Relaxed structures from a DFT study of one Fe atom on free-standing graphene with a divacancy whose 4 rim atoms are replaced by N and O in turn

They can include metastable forms and reference structures, such as a clean host or a free molecule. Learned potentials proposed many of the starting structures, and made any amorphous part.

A slab (C66FeN2O2), relaxed in r2SCAN+rVV10:
71
Lattice="14.7285 0 0 -7.3642 12.7552 0 0 0 14" pbc="T T F"
O 7.419 10.814 6.046
C 6.597 10.216 6.859
C 6.723 8.845 7.314
C 5.413 10.944 7.293
N 5.512 12.291 7.395
C 5.515 8.136 7.53
C 7.971 8.184 7.529
C 11.748 0.27 7.612
C 6.767 6.029 7.644
C 7.989 6.758 7.62
C 4.273 8.822 7.594
C 4.245 10.23 7.567
C 11.769 1.724 7.705
C 9.261 1.764 7.745
C 10.507 2.453 7.73
C 8.01 3.9 7.727
C 10.471 3.88 7.74
C 6.778 4.613 7.712
C 9.234 4.607 7.724
C 4.306 6.017 7.744
C 9.22 6.036 7.702
C 5.531 6.725 7.656
C 10.436 6.757 7.743
C 3.059 8.129 7.73
C 9.181 8.931 7.747
C 3.054 10.962 7.704
Fe 7.722 11.835 7.699
C 3.105 12.377 7.692
C 9.244 0.345 7.756
N 1.87 0.366 7.799
C 6.773 0.36 7.833
C 1.848 1.747 7.816
O -0.561 1.82 7.785
C 4.317 1.79 7.837
C 6.784 1.777 7.799
C 0.64 2.495 7.802
C 3.078 2.482 7.831
C 5.551 2.49 7.805
C 8.022 2.479 7.758
C 12.951 2.486 7.751
C -1.809 3.895 7.779
C 0.638 3.894 7.815
C 3.084 3.896 7.817
C 5.55 3.906 7.766
C -0.592 4.614 7.812
C 1.862 4.603 7.821
C 4.317 4.604 7.783
C 11.682 4.605 7.761
C -3.062 6.033 7.777
C -0.606 6.023 7.83
C 1.847 6.018 7.817
C -1.84 6.74 7.823
C 0.62 6.73 7.835
C 3.071 6.717 7.77
C 0.61 8.145 7.839
C -4.314 8.186 7.783
C 1.835 8.846 7.795
C 1.828 10.263 7.791
C 0.615 10.983 7.832
C 0.641 12.402 7.811
C 4.309 0.376 7.875
C -1.849 8.16 7.854
C -3.08 8.881 7.854
C -0.618 8.862 7.861
C -3.076 10.301 7.879
C -0.617 10.28 7.862
C -4.318 11.012 7.922
C -1.842 10.995 7.875
C -1.828 12.413 7.872
C -4.298 12.453 7.885
C -5.556 10.343 7.954

A slab (C66FeN2O2), relaxed in r2SCAN+rVV10:
71
Lattice="14.7285 0 0 -7.3642 12.7552 0 0 0 14" pbc="T T F"
Fe -0.001 0 7.003
C 9.231 0.342 7
C 11.732 0.277 7.002
C 4.258 0.375 6.999
C 6.744 0.355 6.999
N 1.821 0.456 7.001
C 11.757 1.717 7.002
O -0.522 1.828 7.006
C 1.865 1.828 6.999
C 4.301 1.797 6.997
C 6.768 1.769 6.999
C 9.248 1.754 7.001
C 10.496 2.444 7.001
C 3.091 2.525 6.996
C 5.536 2.483 6.997
C 8.007 2.466 7
C 12.935 2.492 7.003
C 0.684 2.569 7
C -1.807 3.889 7.001
C 0.635 3.947 6.998
C 3.082 3.929 6.994
C 5.536 3.898 6.997
C 7.999 3.88 6.999
C 10.468 3.867 7.001
C -0.598 4.64 6.999
C 1.861 4.641 6.995
C 4.313 4.614 6.995
C 6.767 4.593 6.998
C 9.228 4.585 7
C 11.678 4.595 7
C -3.067 6.023 6.999
C -0.619 6.042 6.998
C 1.838 6.047 6.994
C 4.296 6.021 6.995
C 6.754 6.003 6.998
C 9.215 6.003 7
C 3.066 6.734 6.995
C 5.524 6.709 6.997
C 7.98 6.713 6.999
C 10.429 6.733 7
C -1.854 6.753 6.998
C 0.608 6.753 6.996
C 3.048 8.141 6.996
C 5.5 8.114 6.997
C 7.959 8.115 6.999
C -4.316 8.161 6.999
C -1.866 8.17 6.998
C 0.594 8.163 6.996
C 4.279 8.826 6.997
C 6.727 8.809 6.998
C -3.106 8.888 6.999
C -0.638 8.875 6.998
C 1.825 8.858 6.996
C 9.168 8.867 6.999
C 4.271 10.231 6.998
C 6.677 10.187 6.999
C -5.574 10.264 6.999
C -3.134 10.312 6.999
C -0.646 10.289 6.998
C 1.825 10.272 6.998
C 5.496 10.928 6.999
O 7.883 10.928 6.999
C -4.396 11.039 7
C -1.887 11.002 6.999
C 0.594 10.987 6.998
C 3.06 10.959 6.999
N 5.54 12.299 7.002
C -1.87 12.414 6.999
C 0.618 12.401 6.999
C 3.104 12.38 7
C -4.371 12.479 7
